Relaxed point defects in CdHfO3 (Pnma)

Each is one defect in a periodic cell, named by the atoms that it adds and removes. Nearby atoms may have rearranged, and its site needn't be the most stable one. Unless it was free, the lattice is the bulk crystal's, which may come from another functional.

One interstitial H atom (Cd16HHf16O48, charge +1), loosely relaxed in r2SCAN:
81
Lattice="0 0 11.0084 -5.6664 -7.9776 5.5042 5.6664 -7.9776 5.5042" pbc="T T T"
O 0.251 -1.993 3.319
O 1.753 -4.404 3.776
O -1.091 -4.446 4.467
Hf -2.853 -7.974 5.532
Cd 0.232 -5.998 5.466
Hf 2.831 -3.99 5.519
Cd -0.24 -1.967 5.541
O -3.096 -5.975 6.077
O 2.554 -5.983 6.084
O -4.628 -8.409 6.513
O 1.09 -3.524 6.538
O 1.042 -8.422 6.551
O 3.888 -8.432 7.213
O -1.747 -3.561 7.223
O -1.897 -8.376 7.373
O -0.248 -5.975 7.685
Cd -3.11 -10.209 8.229
Cd 2.538 -9.985 8.2
Hf 5.589 -8.008 8.199
Hf 0.034 -3.967 8.243
Hf 0.004 -11.969 8.28
Hf -0.03 -7.97 8.28
Cd 3.061 -5.985 8.301
Cd -2.52 -5.705 8.261
H -3.063 -7.914 8.434
O 0.237 -9.968 8.842
O 0.291 -1.988 8.827
O -3.756 -7.594 9.103
O 1.749 -12.409 9.292
O 1.725 -7.537 9.307
O 1.739 -4.429 9.3
O -1.106 -4.413 9.949
O -1.096 -12.406 9.979
O -1.081 -7.52 10.005
O 4.627 -7.535 9.969
O -2.577 -9.965 10.438
O 3.101 -9.97 10.414
Cd 0.238 -13.984 10.958
Hf 2.832 -11.958 10.987
Hf 2.836 -7.981 11.004
Cd 0.251 -5.964 10.965
Hf 2.834 -4.004 11.002
Cd -0.255 -2.02 11.035
Cd -0.23 -9.98 11.066
Hf -2.786 -7.991 11.065
O -3.128 -5.993 11.554
O 2.578 -5.992 11.586
O -4.577 -8.374 12.016
O 1.108 -11.529 12.062
O 1.118 -8.433 12.077
O 1.101 -3.555 12.064
O -1.747 -11.509 12.719
O -1.74 -8.431 12.731
O 3.947 -8.438 12.698
O -1.741 -3.537 12.711
O -0.279 -13.974 13.183
O -0.294 -5.99 13.184
Hf -0.015 -11.974 13.749
Cd 2.574 -9.962 13.695
Cd -3.058 -9.977 13.763
Hf 0.004 -7.978 13.779
Hf 5.664 -7.977 13.758
Cd -2.607 -5.999 13.803
Cd 3.086 -5.988 13.812
Hf -0.032 -4.003 13.766
O 0.249 -9.976 14.327
O 1.692 -12.403 14.84
O -3.936 -7.537 14.821
O 1.714 -7.508 14.815
O -1.114 -12.417 15.452
O -1.105 -7.564 15.495
O 4.537 -7.541 15.453
O 3.07 -9.968 15.925
O -2.557 -9.969 15.984
Cd 0.209 -13.919 16.513
Hf 2.823 -11.957 16.523
Cd -0.236 -10.001 16.54
Hf 2.801 -7.98 16.502
O 1.105 -11.512 17.583
O -1.702 -11.566 18.191
O -0.26 -13.96 18.717

One interstitial H atom (Cd16HHf16O48, charge -1), loosely relaxed in r2SCAN:
81
Lattice="0 0 11.0084 -5.6664 -7.9776 5.5042 5.6664 -7.9776 5.5042" pbc="T T T"
O 0.329 -2.014 3.208
O 1.594 -4.462 3.953
O -1.338 -4.814 4.169
Cd 0.232 -6.017 5.384
Hf 2.859 -7.937 5.503
Hf -2.693 -3.931 5.485
H -0.862 -3.206 5.485
Cd -0.012 -1.745 5.48
O -3.077 -6.019 6.045
O 2.586 -5.959 6.122
O -4.56 -8.464 6.524
O 1.136 -8.409 6.584
O 1.283 -3.429 6.794
O -1.725 -8.429 7.194
O 3.942 -8.415 7.195
O -1.926 -3.761 7.432
O -0.225 -5.955 7.604
Cd 2.511 -9.932 8.141
Cd -3.059 -9.957 8.215
Hf -5.655 -7.983 8.203
Hf -0.012 -7.936 8.244
Hf -0.013 -11.955 8.259
Cd 3.062 -5.951 8.322
Cd -2.64 -5.922 8.263
Hf -0.035 -3.969 8.257
O 0.158 -9.937 8.822
O 0.168 -1.967 8.859
O -3.947 -7.511 9.32
O 1.712 -7.487 9.322
O 1.623 -12.423 9.383
O 1.645 -4.499 9.385
O -1.168 -12.369 9.942
O -1.109 -7.435 9.923
O 4.6 -7.677 9.973
O -1.097 -4.373 10.013
O 2.774 -9.978 10.352
O -2.618 -9.934 10.444
Cd 0.299 -13.842 10.946
Cd 0.299 -5.933 10.917
Cd -0.155 -10.065 11.045
Hf 2.818 -8.023 11.004
Hf -2.771 -7.925 11.002
Hf 2.831 -4.018 11.015
Hf -2.847 -11.938 11.063
Cd -0.245 -2.061 11.084
O 2.629 -6.03 11.605
O -3.05 -5.946 11.626
O 1.141 -11.622 12.077
O 1.123 -8.501 12.088
O -4.523 -8.274 12.093
O 1.084 -3.646 12.065
O -1.66 -11.489 12.698
O 3.936 -8.461 12.703
O -1.712 -8.42 12.699
O -1.735 -3.473 12.706
O -0.147 -6.022 13.106
O -0.257 -13.98 13.173
Cd 2.583 -9.976 13.719
Cd -3.086 -9.946 13.707
Hf 0.012 -7.97 13.732
Hf 0.017 -11.973 13.766
Hf 5.626 -7.961 13.786
Cd -2.676 -6.004 13.821
Cd 3.04 -5.913 13.83
Hf -0.043 -4.021 13.752
O 0.298 -9.997 14.343
O -3.934 -7.594 14.798
O 1.723 -7.49 14.835
O 1.657 -12.475 14.925
O -1.153 -12.499 15.426
O -1.06 -7.674 15.48
O 4.563 -7.425 15.465
O -2.585 -10.02 15.923
O 3.076 -9.936 15.936
Cd 0.249 -14.001 16.444
Hf 2.83 -11.946 16.527
Cd -0.245 -9.908 16.544
Hf -2.841 -7.98 16.503
O 1.098 -11.44 17.599
O -1.792 -11.548 18.244
O -0.276 -13.939 18.666
